Relaxed point defects in PdC2Na2 (P-3m1)

Each is one defect in a periodic cell, named by the atoms that it adds and removes. Nearby atoms may have rearranged, and its site needn't be the most stable one. Unless it was free, the lattice is the bulk crystal's, which may come from another functional.

One Na vacancy (C24Na23Pd12, charge -1), relaxed in r2SCAN+rVV10:
59
Lattice="8.805 0 -5.242 -4.4025 7.6254 -5.242 4.4025 7.6254 5.242" pbc="T T T"
C 4.426 7.557 -8.463
C 0.074 7.662 -7.291
C 6.631 3.76 -7.193
C 4.403 7.494 -7.205
C 6.721 11.496 -7.206
Na 2.386 9.005 -7.023
Na 6.421 8.997 -7.022
Na 4.43 5.005 -6.668
Pd 0.076 7.695 -5.301
Pd 8.704 7.656 -5.301
Pd 6.612 3.761 -5.199
Pd 4.374 7.578 -5.216
Pd -4.368 7.653 -5.208
Pd 6.655 11.429 -5.219
Na 4.37 2.516 -3.778
Na -2.164 6.343 -3.779
Na 2.176 6.347 -3.772
Na 6.54 6.33 -3.768
Na 0.011 10.235 -3.762
Na 4.401 10.17 -3.815
Na 8.823 10.152 -3.77
Na 6.657 13.938 -3.763
C 8.755 7.602 -3.31
C 0.003 7.684 -3.311
C 2.169 3.813 -3.219
C 6.528 3.83 -3.212
C 4.361 7.647 -3.225
C 6.608 11.397 -3.227
C 2.237 11.468 -3.217
C 8.806 7.54 -2.05
C 2.152 3.811 -1.956
C 6.497 3.878 -1.954
C -0.064 7.664 -2.05
C 4.381 7.65 -1.963
C 2.242 11.444 -1.955
C 6.596 11.399 -1.965
Na 8.814 4.868 -1.78
Na 2.17 8.896 -1.485
Na 6.626 8.86 -1.492
Na 4.421 12.738 -1.486
Na 2.22 1.287 -1.392
Na -0.029 5.085 -1.387
Na 4.328 5.095 -1.433
Na 11.019 8.862 -1.392
Na 0.06 12.76 -1.432
Pd 8.831 7.519 -0.059
Pd 2.155 3.821 0.032
Pd 6.58 3.863 0.035
Pd 4.401 7.654 0.026
Pd 2.229 11.42 0.035
Pd 6.577 11.412 0.027
Na 2.193 6.392 1.46
Na 6.612 6.381 1.473
Na 4.402 10.165 1.564
C 8.85 7.597 1.932
C 2.252 3.872 2.02
C 4.417 7.652 2.021
C 2.218 11.415 2.029
C 4.434 7.664 3.283

One C vacancy (C23Na24Pd12, charge +2), loosely relaxed in r2SCAN+rVV10:
59
Lattice="8.805 0 -5.242 -4.4025 7.6254 -5.242 4.4025 7.6254 5.242" pbc="T T T"
Pd 4.409 7.605 -10.01
C 4.412 7.615 -8.14
C 6.659 3.815 -7.225
C -0.016 7.579 -7.229
C 6.58 11.475 -7.231
Na 4.38 4.781 -6.885
Na 6.887 9.031 -6.876
Na 1.936 9.082 -6.876
Pd 4.4 7.633 -6.305
Pd 2.126 3.872 -5.241
Pd 6.617 3.865 -5.238
Pd 8.777 7.532 -5.242
Pd 0.035 7.574 -5.24
Pd 6.545 11.419 -5.241
Pd 2.296 11.452 -5.237
Na 4.343 2.657 -3.847
Na 8.744 10.071 -3.84
Na 0.118 10.166 -3.848
Na 8.816 2.764 -3.68
Na -2.007 6.235 -3.67
Na 2.287 6.391 -3.722
Na 6.531 6.416 -3.735
Na 4.391 10.074 -3.735
Na 6.402 13.883 -3.684
C 0.077 7.611 -3.25
C 2.191 3.872 -3.245
C 6.581 3.898 -3.249
C 8.764 7.597 -3.245
C 2.251 11.421 -3.241
C 6.551 11.391 -3.25
C 4.406 7.625 -3.077
C 2.265 3.806 -1.987
C 6.651 3.899 -1.988
C 0.053 7.544 -1.988
C 8.788 7.681 -1.985
C 2.168 11.387 -1.982
C 6.516 11.438 -1.987
C 4.401 7.626 -1.811
Na 2.253 1.282 -1.49
Na 10.975 8.935 -1.48
Na -0.013 12.662 -1.498
Na 0.098 5.029 -1.441
Na 4.447 5.109 -1.4
Na 8.807 5.188 -1.44
Na 2.199 8.852 -1.417
Na 6.562 8.916 -1.416
Na 4.312 12.655 -1.439
Pd 2.299 3.786 0.009
Pd 8.766 7.719 0.011
Pd 2.124 11.373 0.014
Pd 4.386 7.64 0.269
Na 2.159 6.331 1.534
Na 6.647 6.333 1.526
Na 4.399 10.219 1.534
C 2.275 3.802 1.994
C 8.778 7.705 1.997
C 2.152 11.383 2.001
C 4.403 7.629 2.312
C 4.406 7.626 3.584

One C vacancy (C23Na24Pd12, charge -2), relaxed in r2SCAN+rVV10:
59
Lattice="8.805 0 -5.242 -4.4025 7.6254 -5.242 4.4025 7.6254 5.242" pbc="T T T"
Pd 4.419 7.599 -9.938
C 4.399 7.629 -7.854
C 6.669 3.72 -7.213
C -0.091 7.612 -7.224
C 6.634 11.513 -7.223
Na 4.422 5.071 -6.9
Na 2.172 8.916 -6.898
Na 6.634 8.896 -6.888
Pd 4.391 7.655 -5.78
Pd 6.614 3.814 -5.229
Pd 0.002 7.618 -5.233
Pd 6.602 11.443 -5.232
Na 2.296 6.4 -4.005
Na 6.516 6.437 -4.031
Na 4.377 10.084 -4.01
Na 0.015 10.201 -3.753
Na 4.366 2.547 -3.743
Na 8.829 10.142 -3.736
Na 8.786 2.554 -3.567
Na -2.176 6.335 -3.552
Na 6.582 13.982 -3.559
C 4.398 7.643 -3.432
C 2.195 3.83 -3.242
C 6.546 3.912 -3.246
C 0.094 7.635 -3.242
C 8.8 7.623 -3.241
C 2.208 11.441 -3.24
C 6.56 11.369 -3.241
C 4.401 7.63 -2.149
C 2.209 3.792 -1.979
C 6.539 3.89 -1.984
C 0.1 7.63 -1.98
C 8.811 7.64 -1.978
C 2.187 11.44 -1.977
C 6.577 11.362 -1.978
Na 0.047 5.085 -1.476
Na 4.373 5.142 -1.51
Na 8.766 5.118 -1.48
Na 6.566 8.848 -1.527
Na 2.268 8.899 -1.513
Na 4.384 12.668 -1.462
Na 2.113 1.226 -1.224
Na 11.095 8.826 -1.197
Na 0.02 12.79 -1.228
Pd 2.221 3.842 0.011
Pd 6.576 3.84 0.006
Pd 0.06 7.629 0.009
Pd 4.405 7.626 0.01
Pd 8.751 7.628 0.012
Pd 2.227 11.412 0.019
Pd 6.598 11.402 0.01
Na 2.231 6.403 1.549
Na 6.543 6.355 1.546
Na 4.431 10.108 1.532
C 2.224 3.888 1.998
C 8.711 7.629 1.998
C 2.261 11.365 2.009
C 4.405 7.62 2.168
C 4.408 7.608 3.452

One C vacancy (C23Na24Pd12, charge +1, atomic moments summing to 0.6 μB), loosely relaxed in r2SCAN+rVV10:
59
Lattice="8.805 0 -5.242 -4.4025 7.6254 -5.242 4.4025 7.6254 5.242" pbc="T T T"
Pd 4.396 7.621 -10.034
C 4.407 7.617 -8.121
C 6.649 3.807 -7.222
C -0.048 7.584 -7.225
C 6.594 11.474 -7.229
Na 4.379 4.836 -6.889
Na 1.985 9.007 -6.892
Na 6.822 8.99 -6.9
Pd 4.401 7.624 -6.233
Pd 6.621 3.849 -5.235
Pd 2.129 3.854 -5.237
Pd 0.027 7.594 -5.235
Pd 8.81 7.57 -5.234
Pd 2.275 11.45 -5.238
Pd 6.558 11.443 -5.238
Na 4.351 2.633 -3.813
Na 2.31 6.411 -3.813
Na 6.523 6.425 -3.806
Na 4.405 10.055 -3.78
Na 8.75 10.085 -3.821
Na 0.104 10.158 -3.813
Na 8.826 2.704 -3.653
Na -2.061 6.293 -3.653
Na 6.461 13.929 -3.643
C 2.19 3.866 -3.243
C 6.59 3.878 -3.246
C 0.083 7.609 -3.243
C 8.77 7.598 -3.241
C 2.247 11.421 -3.244
C 6.552 11.393 -3.245
C 4.412 7.621 -3.097
C 2.257 3.801 -1.984
C 6.641 3.866 -1.985
C 0.067 7.565 -1.981
C 8.788 7.669 -1.981
C 2.168 11.402 -1.984
C 6.527 11.419 -1.983
C 4.404 7.625 -1.832
Na 0.088 5.051 -1.467
Na 8.802 5.171 -1.452
Na 4.325 12.661 -1.464
Na 2.211 1.256 -1.437
Na 4.439 5.113 -1.427
Na 2.212 8.864 -1.427
Na 6.565 8.897 -1.423
Na 11.002 8.901 -1.435
Na -0.016 12.699 -1.447
Pd 2.281 3.802 0.011
Pd 8.781 7.701 0.013
Pd 2.131 11.406 0.015
Pd 4.405 7.643 0.23
Na 2.174 6.342 1.538
Na 6.626 6.337 1.54
Na 4.389 10.209 1.545
C 2.271 3.813 1.995
C 8.755 7.685 2
C 2.156 11.403 2.003
C 4.4 7.628 2.285
C 4.402 7.629 3.556

One C vacancy (C23Na24Pd12, charge -1, atomic moments summing to 0.8 μB), relaxed in r2SCAN+rVV10:
59
Lattice="8.805 0 -5.242 -4.4025 7.6254 -5.242 4.4025 7.6254 5.242" pbc="T T T"
Pd 4.403 7.622 -9.947
C 4.406 7.62 -7.855
C 6.641 3.766 -7.217
C -0.069 7.612 -7.222
C 6.628 11.499 -7.221
Na 4.392 5.015 -6.87
Na 2.138 8.922 -6.866
Na 6.673 8.935 -6.849
Pd 4.4 7.64 -5.782
Pd 6.604 3.815 -5.231
Pd 0.001 7.616 -5.232
Pd 6.606 11.443 -5.231
Na 2.272 6.379 -3.932
Na 6.561 6.403 -3.943
Na 4.394 10.104 -3.934
Na 4.357 2.558 -3.759
Na 8.819 10.136 -3.765
Na 0.028 10.206 -3.771
Na 8.815 2.602 -3.595
Na -2.141 6.33 -3.6
Na 6.536 13.949 -3.606
C 4.408 7.627 -3.411
C 2.189 3.83 -3.24
C 6.571 3.864 -3.246
C 0.071 7.641 -3.243
C 8.801 7.621 -3.239
C 2.218 11.436 -3.243
C 6.574 11.38 -3.241
C 4.403 7.624 -2.133
C 2.215 3.798 -1.977
C 6.582 3.847 -1.982
C 0.069 7.622 -1.98
C 8.809 7.64 -1.976
C 2.184 11.44 -1.98
C 6.569 11.377 -1.978
Na 0.05 5.077 -1.456
Na 4.395 5.111 -1.5
Na 8.781 5.126 -1.459
Na 2.243 8.906 -1.503
Na 6.581 8.863 -1.501
Na 4.373 12.664 -1.46
Na 2.14 1.255 -1.284
Na 11.049 8.851 -1.277
Na 0.012 12.771 -1.294
Pd 2.229 3.839 0.014
Pd 6.603 3.821 0.003
Pd 0.039 7.613 0.009
Pd 4.404 7.629 0.013
Pd 8.768 7.633 0.015
Pd 2.197 11.429 0.016
Pd 6.58 11.415 0.009
Na 6.564 6.348 1.523
Na 2.224 6.387 1.531
Na 4.407 10.135 1.526
C 2.235 3.874 2
C 8.737 7.636 1.999
C 2.222 11.406 2.003
C 4.405 7.625 2.163
C 4.401 7.623 3.441

One interstitial Na atom (C24Na25Pd12, charge +1), loosely relaxed in r2SCAN+rVV10:
61
Lattice="8.805 0 -5.242 -4.4025 7.6254 -5.242 4.4025 7.6254 5.242" pbc="T T T"
C 4.455 7.69 -8.512
C 6.548 3.799 -7.268
C 0.007 7.642 -7.24
C 4.423 7.686 -7.248
C 6.65 11.39 -7.247
Na 4.339 5.12 -6.727
Na 2.173 8.948 -6.692
Na 6.604 8.894 -6.234
Pd 6.497 3.901 -5.28
Pd -0.042 7.649 -5.254
Pd 4.338 7.616 -5.253
Pd 6.621 11.515 -5.254
Na -2.203 8.902 -3.928
Na 4.38 2.579 -3.833
Na 8.587 2.677 -3.738
Na -2.213 6.102 -3.732
Na 2.141 6.342 -3.746
Na 6.587 6.403 -3.708
Na 8.776 10.132 -3.708
Na 4.447 10.169 -3.711
Na 0.223 10.291 -3.73
Na 6.615 14.042 -3.748
C 2.161 3.815 -3.268
C 6.504 3.902 -3.283
C 4.339 7.617 -3.265
C 8.844 7.588 -3.26
C -0.082 7.65 -3.264
C 2.325 11.488 -3.283
C 6.622 11.498 -3.266
C 2.18 3.815 -2.006
C 6.625 3.868 -2.027
C -0.06 7.616 -2
C 4.397 7.603 -2.004
C 8.826 7.635 -1.999
C 2.243 11.396 -2.027
C 6.589 11.449 -2.006
Na 2.204 1.275 -1.826
Na -0.031 5.038 -1.457
Na 4.409 5.058 -1.516
Na 8.869 5.125 -1.48
Na 2.206 8.825 -1.484
Na 11.029 8.918 -1.514
Na 0.063 12.709 -1.451
Na 4.379 12.718 -1.513
Na 6.601 8.894 -1.424
Pd 0.036 0.027 -0.015
Pd 2.211 3.752 -0.018
Pd 6.71 3.867 -0.038
Pd 0.056 7.561 -0.007
Pd 4.434 7.589 -0.011
Pd 8.842 7.661 -0.009
Pd 2.199 11.304 -0.037
Pd 6.574 11.452 -0.017
Na 6.638 6.361 1.411
Na 4.387 10.142 1.412
Na 2.247 6.317 1.498
C 2.223 3.744 1.972
C 4.423 7.604 1.98
C 8.814 7.665 1.982
C 2.174 11.312 1.959
C 4.417 7.612 3.242

One interstitial Pd atom (C24Na24Pd13, charge +2, atomic moments summing to 1.7 μB), loosely relaxed in r2SCAN+rVV10:
61
Lattice="8.805 0 -5.242 -4.4025 7.6254 -5.242 4.4025 7.6254 5.242" pbc="T T T"
C 4.653 7.831 -8.527
C 0.051 7.67 -7.286
C 4.435 7.722 -7.276
C 6.553 3.76 -7.247
C 6.667 11.474 -7.202
Na 4.367 5.08 -6.674
Na 2.164 9.036 -6.697
Na 6.605 8.991 -6.395
Pd 6.515 3.854 -5.257
Pd 4.304 7.632 -5.303
Pd -0.071 7.742 -5.293
Pd 2.15 3.862 -5.204
Pd 6.663 11.602 -5.212
Pd -2.179 8.719 -3.99
Na 4.375 2.582 -3.83
Na -2.211 6.009 -3.699
Na 2.055 6.391 -3.694
Na 6.558 6.399 -3.734
Na 8.762 10.132 -3.732
Na 4.457 10.203 -3.737
Na 0.2 10.329 -3.65
Na 6.709 14.12 -3.654
Na 8.622 2.716 -3.638
C 6.497 3.9 -3.262
C 4.303 7.623 -3.309
C 8.845 7.576 -3.311
C -0.259 7.776 -3.287
C 2.318 11.505 -3.26
C 2.14 3.807 -3.214
C 6.633 11.559 -3.219
C 2.161 3.695 -1.955
C 6.608 3.901 -2.004
C -0.078 7.619 -2.034
C 4.377 7.578 -2.048
C 8.829 7.636 -2.049
C 2.257 11.39 -2.004
C 6.584 11.488 -1.958
Na 2.219 1.2 -1.787
Na 4.364 5.009 -1.556
Na 11.025 8.913 -1.583
Na 4.364 12.736 -1.556
Na 8.835 5.133 -1.456
Na 2.226 8.851 -1.49
Na -0.033 4.949 -1.431
Na 6.595 8.918 -1.43
Na 0.129 12.739 -1.441
Pd 0.106 0.139 -0.051
Pd 0.026 7.522 -0.065
Pd 4.401 7.529 -0.053
Pd 8.86 7.66 -0.052
Pd 2.186 3.544 0.043
Pd 6.685 3.892 -0.014
Pd 2.209 11.271 -0.017
Na 6.654 6.368 1.377
Na 4.397 10.094 1.429
Na 2.231 6.222 1.564
C 4.412 7.559 1.937
C 8.85 7.673 1.935
C 2.221 3.634 2.036
C 2.185 11.254 1.981
C 4.413 7.619 3.199

One interstitial Pd atom (C24Na24Pd13, charge +1, atomic moments summing to 0.9 μB), loosely relaxed in r2SCAN+rVV10:
61
Lattice="8.805 0 -5.242 -4.4025 7.6254 -5.242 4.4025 7.6254 5.242" pbc="T T T"
C 4.639 7.785 -8.54
C 0.06 7.655 -7.281
C 4.401 7.688 -7.29
C 6.569 3.751 -7.248
C 6.66 11.506 -7.191
Na 4.366 5.074 -6.672
Na 2.156 9.02 -6.68
Na 6.604 8.994 -6.411
Pd 6.507 3.828 -5.257
Pd 4.266 7.634 -5.316
Pd -0.062 7.698 -5.295
Pd 2.144 3.864 -5.2
Pd 6.656 11.603 -5.198
Pd -2.201 8.632 -4.003
Na 4.363 2.571 -3.812
Na 8.651 2.692 -3.693
Na -2.182 6.005 -3.683
Na 2.058 6.392 -3.717
Na 6.548 6.4 -3.743
Na 8.751 10.134 -3.742
Na 4.462 10.206 -3.748
Na 0.162 10.313 -3.681
Na 6.7 14.118 -3.697
C 6.508 3.889 -3.264
C 4.31 7.634 -3.321
C 8.828 7.579 -3.309
C -0.237 7.768 -3.287
C 2.31 11.504 -3.259
C 2.156 3.838 -3.205
C 6.63 11.558 -3.21
C 4.39 7.6 -2.061
C 6.605 3.898 -2.005
C -0.038 7.615 -2.035
C 8.811 7.637 -2.047
C 2.257 11.39 -2.003
C 2.18 3.75 -1.945
C 6.586 11.489 -1.949
Na 2.217 1.233 -1.714
Na 11.019 8.884 -1.564
Na 4.354 5.038 -1.503
Na 8.843 5.129 -1.466
Na 2.224 8.85 -1.492
Na 4.375 12.737 -1.523
Na 0.005 4.971 -1.369
Na 6.599 8.929 -1.424
Na 0.108 12.72 -1.443
Pd 0.081 0.071 -0.066
Pd 0.05 7.542 -0.062
Pd 4.408 7.57 -0.065
Pd 2.204 3.628 0.049
Pd 6.678 3.894 -0.013
Pd 8.836 7.656 -0.048
Pd 2.212 11.256 -0.016
Na 6.646 6.384 1.389
Na 4.428 10.112 1.447
Na 2.238 6.242 1.484
C 4.41 7.573 1.926
C 8.855 7.666 1.94
C 2.222 3.699 2.042
C 2.191 11.238 1.982
C 4.402 7.602 3.188

One interstitial C atom (C25Na24Pd12, charge +2), relaxed in r2SCAN+rVV10:
61
Lattice="8.805 0 -5.242 -4.4025 7.6254 -5.242 4.4025 7.6254 5.242" pbc="T T T"
C 4.493 7.702 -8.483
C 6.624 3.835 -7.209
C 4.364 7.643 -7.229
C -0.121 7.695 -7.212
C 6.641 11.455 -7.234
Na 4.38 5.048 -6.655
Na 2.09 8.878 -6.637
Na 6.597 8.899 -6.636
Pd 2.146 3.847 -5.21
Pd 6.658 3.875 -5.22
Pd 4.318 7.603 -5.238
Pd -0.556 7.941 -5.227
C -2.223 8.89 -5.193
Pd 2.24 11.361 -5.22
Pd 6.626 11.516 -5.237
Na 4.511 2.631 -3.877
Na 2.097 6.406 -3.709
Na 6.599 6.412 -3.736
Na 8.773 10.135 -3.738
Na 4.451 10.154 -3.743
Na 6.69 14.042 -3.737
Na 8.718 2.603 -3.422
Na -2.21 6.258 -3.417
Na 0.119 10.228 -3.418
C 2.175 3.809 -3.229
C 6.611 3.886 -3.227
C 4.342 7.602 -3.236
C 8.865 7.596 -3.237
C -0.131 7.702 -3.241
C 2.266 11.413 -3.226
C 6.608 11.497 -3.233
Na 2.189 1.271 -2.573
C 2.23 3.689 -1.973
C 6.617 3.792 -1.968
C -0.001 7.595 -1.989
C 4.397 7.575 -1.974
C 8.841 7.647 -1.975
C 2.191 11.453 -1.966
C 6.572 11.474 -1.97
Na 4.413 5.023 -1.511
Na 6.597 8.906 -1.457
Na 11.052 8.929 -1.505
Na 4.357 12.752 -1.511
Na 0.083 4.993 -1.386
Na 8.787 5.129 -1.405
Na 2.259 8.904 -1.408
Na 0.042 12.818 -1.38
Pd 0.514 0.32 0.011
Pd 2.231 3.181 0.008
Pd 0.068 7.568 0.002
Pd 4.411 7.559 0.028
Pd 8.846 7.658 0.03
Pd 2.134 11.457 0.023
Na 6.626 6.216 1.353
Na 4.264 10.216 1.35
Na 2.217 6.24 1.541
C 2.228 3.66 1.999
C 4.413 7.605 2.01
C 8.813 7.655 2.016
C 2.145 11.424 2.015
C 4.481 7.687 3.268

One interstitial C atom (C25Na24Pd12, charge +1, atomic moments summing to 0.5 μB), relaxed in r2SCAN+rVV10:
61
Lattice="8.805 0 -5.242 -4.4025 7.6254 -5.242 4.4025 7.6254 5.242" pbc="T T T"
C 4.502 7.698 -8.486
C 6.613 3.827 -7.21
C 4.391 7.646 -7.229
C -0.098 7.675 -7.215
C 6.625 11.459 -7.226
Na 4.367 5.055 -6.665
Na 6.611 8.904 -6.654
Na 2.085 8.861 -6.622
Pd 2.143 3.827 -5.214
Pd 6.635 3.867 -5.222
Pd 4.331 7.625 -5.236
Pd -0.546 7.942 -5.236
C -2.208 8.92 -5.18
Pd 2.226 11.366 -5.221
Pd 6.628 11.524 -5.233
Na 4.502 2.627 -3.864
Na 2.088 6.401 -3.753
Na 6.702 14.06 -3.761
Na 6.593 6.404 -3.739
Na 8.766 10.135 -3.73
Na 4.453 10.158 -3.741
Na 8.718 2.596 -3.444
Na -2.198 6.259 -3.449
Na 0.094 10.223 -3.445
C 2.176 3.804 -3.228
C 6.606 3.874 -3.228
C 4.351 7.598 -3.238
C 8.859 7.596 -3.242
C -0.107 7.68 -3.249
C 2.254 11.403 -3.228
C 6.606 11.497 -3.235
Na 2.202 1.271 -2.522
C 2.22 3.7 -1.97
C 6.614 3.787 -1.968
C 0.007 7.592 -1.994
C 4.403 7.573 -1.975
C 8.844 7.652 -1.98
C 2.174 11.44 -1.968
C 6.563 11.464 -1.972
Na 4.393 5.014 -1.481
Na 11.072 8.915 -1.477
Na 4.349 12.763 -1.475
Na 0.091 4.989 -1.37
Na 8.789 5.132 -1.412
Na 2.252 8.884 -1.423
Na 6.598 8.896 -1.445
Na 0.029 12.836 -1.368
Pd 0.52 0.334 0.013
Pd 2.229 3.216 0.016
Pd 0.057 7.561 0.001
Pd 4.418 7.582 0.025
Pd 8.841 7.661 0.021
Pd 2.111 11.446 0.021
Na 6.633 6.223 1.373
Na 4.272 10.213 1.374
Na 2.228 6.241 1.506
C 2.22 3.692 2.003
C 4.436 7.617 2.012
C 8.814 7.653 2.01
C 2.138 11.417 2.013
C 4.495 7.689 3.273

One interstitial C atom (C25Na24Pd12, charge -1, atomic moments summing to 0.6 μB), loosely relaxed in r2SCAN+rVV10:
61
Lattice="8.805 0 -5.242 -4.4025 7.6254 -5.242 4.4025 7.6254 5.242" pbc="T T T"
C 4.489 7.681 -8.494
C 6.6 3.821 -7.208
C -0.049 7.625 -7.212
C 4.38 7.649 -7.232
C 6.611 11.498 -7.238
Na 4.368 5.068 -6.67
Na 6.608 8.917 -6.699
Na 2.078 8.855 -6.584
Pd 6.618 3.852 -5.221
Pd 4.34 7.623 -5.236
Pd -3.854 7.949 -5.231
Pd -0.486 7.894 -5.237
C -2.139 8.927 -5.16
Pd 2.209 11.369 -5.219
Pd 6.628 11.511 -5.24
Na 4.483 2.611 -3.85
Na 2.098 6.374 -3.803
Na 6.7 14.062 -3.779
Na 6.582 6.397 -3.748
Na 8.766 10.129 -3.741
Na 4.449 10.171 -3.748
Na 8.733 2.596 -3.507
Na -2.179 6.267 -3.515
Na 0.048 10.206 -3.502
C -0.052 7.628 -3.253
C 2.175 3.813 -3.242
C 6.596 3.872 -3.229
C 4.365 7.611 -3.24
C 8.835 7.602 -3.241
C 2.233 11.402 -3.228
C 6.609 11.491 -3.248
Na 2.23 1.28 -2.441
C 2.179 3.759 -1.975
C 6.596 3.803 -1.966
C 0.012 7.586 -1.989
C 4.409 7.596 -1.975
C 8.836 7.655 -1.976
C 2.166 11.433 -1.965
C 6.564 11.448 -1.984
Na 4.354 5.017 -1.418
Na 8.793 5.128 -1.413
Na 2.232 8.874 -1.428
Na 6.609 8.894 -1.434
Na 11.093 8.891 -1.411
Na 0.019 12.846 -1.36
Na 4.353 12.762 -1.397
Na 0.088 5.012 -1.314
Pd 2.213 3.247 0.002
Pd 0.018 7.58 0.008
Pd 4.425 7.591 0.023
Pd 8.835 7.657 0.018
Pd 2.116 11.422 0.023
Pd 6.557 11.424 0.012
Na 6.65 6.236 1.401
Na 2.221 6.259 1.441
Na 4.289 10.214 1.416
C 2.191 3.779 1.983
C 4.438 7.622 2.013
C 8.832 7.628 2.007
C 2.133 11.409 2.013
C 4.488 7.689 3.278

Na in place of one Pd atom (C24Na25Pd11, charge +1), relaxed in r2SCAN+rVV10:
60
Lattice="8.805 0 -5.242 -4.4025 7.6254 -5.242 4.4025 7.6254 5.242" pbc="T T T"
C 4.4 7.489 -8.478
C 6.637 3.816 -7.226
C -0.024 7.619 -7.221
C 4.425 7.639 -7.228
C 6.635 11.541 -7.214
Na 4.418 5.061 -6.629
Na 2.175 8.951 -6.647
Na 6.626 9.041 -6.619
Pd 6.678 3.778 -5.234
Pd -0.006 7.542 -5.233
Pd 8.733 7.646 -5.237
Pd 4.431 7.707 -5.243
Pd 6.686 11.613 -5.227
Na 0.02 10.014 -3.879
Na 8.821 2.393 -3.743
Na 4.413 2.608 -3.745
Na 6.585 6.347 -3.743
Na 2.247 6.355 -3.747
Na 8.788 10.176 -3.707
Na 4.446 10.256 -3.749
Na -2.103 6.387 -3.298
C 4.41 7.69 -3.258
Na 6.484 14.038 -3.35
C 2.178 3.794 -3.231
C 6.663 3.805 -3.243
C 0.044 7.583 -3.241
C 8.753 7.667 -3.24
C 2.18 11.478 -3.24
C 6.654 11.547 -3.237
Na -0.014 12.651 -2.632
C 2.227 3.753 -1.969
C 6.618 3.842 -1.981
C -0.014 7.622 -1.98
C 4.387 7.65 -1.999
C 8.848 7.68 -1.981
C 2.125 11.502 -1.978
C 6.592 11.484 -1.976
Na 2.136 1.199 -1.518
Na 4.392 5.091 -1.478
Na 8.817 5.125 -1.482
Na 2.168 8.946 -1.479
Na 6.615 8.907 -1.477
Na 11.118 8.863 -1.457
Na 0.085 5.057 -1.41
Na 4.318 12.672 -1.386
Pd 2.23 3.751 0.026
Pd 6.588 3.854 0.015
Pd 4.376 7.639 -0.01
Pd 8.877 7.702 0.01
Pd 6.56 11.441 0.017
Pd 2.065 11.535 0.01
Na 0.015 13.76 -0.02
Na 2.061 6.411 1.399
Na 6.721 6.451 1.366
Na 4.329 10.212 1.441
C 2.2 3.8 2.011
C 4.385 7.613 1.972
C 8.809 7.721 2.004
C 2.13 11.502 2
C 4.405 7.52 3.227

Na in place of one C atom (C23Na25Pd12, charge +1, atomic moments summing to 1.1 μB), loosely relaxed in r2SCAN+rVV10:
60
Lattice="8.805 0 -5.242 -4.4025 7.6254 -5.242 4.4025 7.6254 5.242" pbc="T T T"
Pd 4.426 7.615 -10.198
C 4.373 7.622 -8.202
C 6.669 3.747 -7.195
C -0.014 7.637 -7.182
C 6.678 11.441 -7.224
Na 4.394 4.81 -6.802
Na 6.787 8.904 -6.84
Pd 4.382 7.588 -6.276
Na 1.996 9.03 -6.238
Pd 6.659 3.757 -5.204
Pd -0.084 7.575 -5.186
Pd 6.594 11.338 -5.237
Na 6.512 6.391 -3.878
Na 6.644 1.272 -3.815
Na 2.276 6.403 -3.807
Na 4.398 10.035 -3.813
Na 8.775 10.064 -3.838
Na 4.178 2.696 -3.731
Na 0.114 10.184 -3.664
Na 9.06 2.675 -3.568
Na -2.215 6.27 -3.56
Na 6.592 13.711 -3.552
C 6.626 3.794 -3.217
C 2.124 3.91 -3.24
C 0.008 7.576 -3.199
C 4.406 7.596 -3.224
C 8.818 7.552 -3.205
C 6.56 11.267 -3.243
C 2.266 11.5 -3.21
C 2.272 3.841 -1.988
C 6.658 3.836 -1.954
C 4.425 7.638 -1.959
C 2.182 11.41 -1.954
C 6.519 11.369 -1.985
C 0.078 7.543 -1.939
C 8.83 7.626 -1.945
Na 11.048 8.853 -1.72
Na 0.094 5.016 -1.48
Na 4.473 5.152 -1.456
Na 6.619 8.88 -1.47
Na 4.321 12.669 -1.467
Na 8.88 5.134 -1.447
Na 2.246 8.857 -1.396
Na 0 12.733 -1.393
Na 2.167 1.309 -1.343
Pd 2.374 3.852 0.009
Pd 6.695 3.931 0.04
Pd 0.048 7.544 0.046
Pd 2.15 11.389 0.041
Pd 6.49 11.492 0.002
Pd 4.442 7.645 0.102
Pd 8.869 7.684 0.05
Na 2.269 6.337 1.488
Na 4.415 10.176 1.493
Na 6.64 6.431 1.6
C 2.38 3.859 2.002
C 8.853 7.701 2.04
C 2.187 11.351 2.029
C 4.436 7.646 2.16
C 4.445 7.624 3.43

Na in place of one C atom (C23Na25Pd12, charge +3), loosely relaxed in r2SCAN+rVV10:
60
Lattice="8.805 0 -5.242 -4.4025 7.6254 -5.242 4.4025 7.6254 5.242" pbc="T T T"
Pd 4.483 7.553 -10.064
C 4.442 7.558 -8.198
C 6.675 3.785 -7.215
C 0.03 7.639 -7.209
C 6.639 11.443 -7.226
Na 6.916 8.984 -6.879
Na 4.372 4.647 -6.847
Pd 4.452 7.546 -6.367
Na 1.967 9.067 -6.308
Pd 6.659 3.814 -5.228
Pd 2.066 3.913 -5.24
Pd -0.023 7.561 -5.215
Pd 6.55 11.333 -5.24
Pd 2.34 11.524 -5.212
Na 6.61 1.323 -4.027
Na 8.698 10.033 -3.904
Na 4.217 2.766 -3.725
Na 2.273 6.405 -3.674
Na 6.553 6.38 -3.704
Na 4.371 10.062 -3.653
Na 0.174 10.162 -3.749
Na 9.014 2.868 -3.617
Na -2.008 6.157 -3.571
Na 6.359 13.688 -3.588
C 6.637 3.806 -3.23
C 2.129 3.931 -3.236
C 0.029 7.584 -3.23
C 8.791 7.556 -3.23
C 6.538 11.285 -3.244
C 2.277 11.499 -3.219
C 4.418 7.597 -3.1
C 2.303 3.842 -1.988
C 6.706 3.834 -1.966
C 0.063 7.502 -1.969
C 8.779 7.662 -1.972
C 2.165 11.394 -1.966
C 6.474 11.414 -1.988
Na 10.984 8.884 -1.902
C 4.416 7.635 -1.836
Na 2.244 1.322 -1.461
Na -0.005 12.657 -1.513
Na 0.134 4.983 -1.415
Na 4.513 5.147 -1.378
Na 8.877 5.194 -1.398
Na 2.214 8.839 -1.375
Na 6.575 8.924 -1.427
Na 4.27 12.665 -1.4
Pd 2.421 3.809 0.01
Pd 0.024 7.475 0.018
Pd 8.818 7.741 0.024
Pd 2.096 11.351 0.032
Pd 4.419 7.659 0.241
Na 2.21 6.288 1.477
Na 4.412 10.236 1.486
Na 6.669 6.406 1.577
C 2.41 3.817 2.006
C 8.856 7.761 2.015
C 2.135 11.33 2.015
C 4.425 7.642 2.267
C 4.447 7.612 3.539
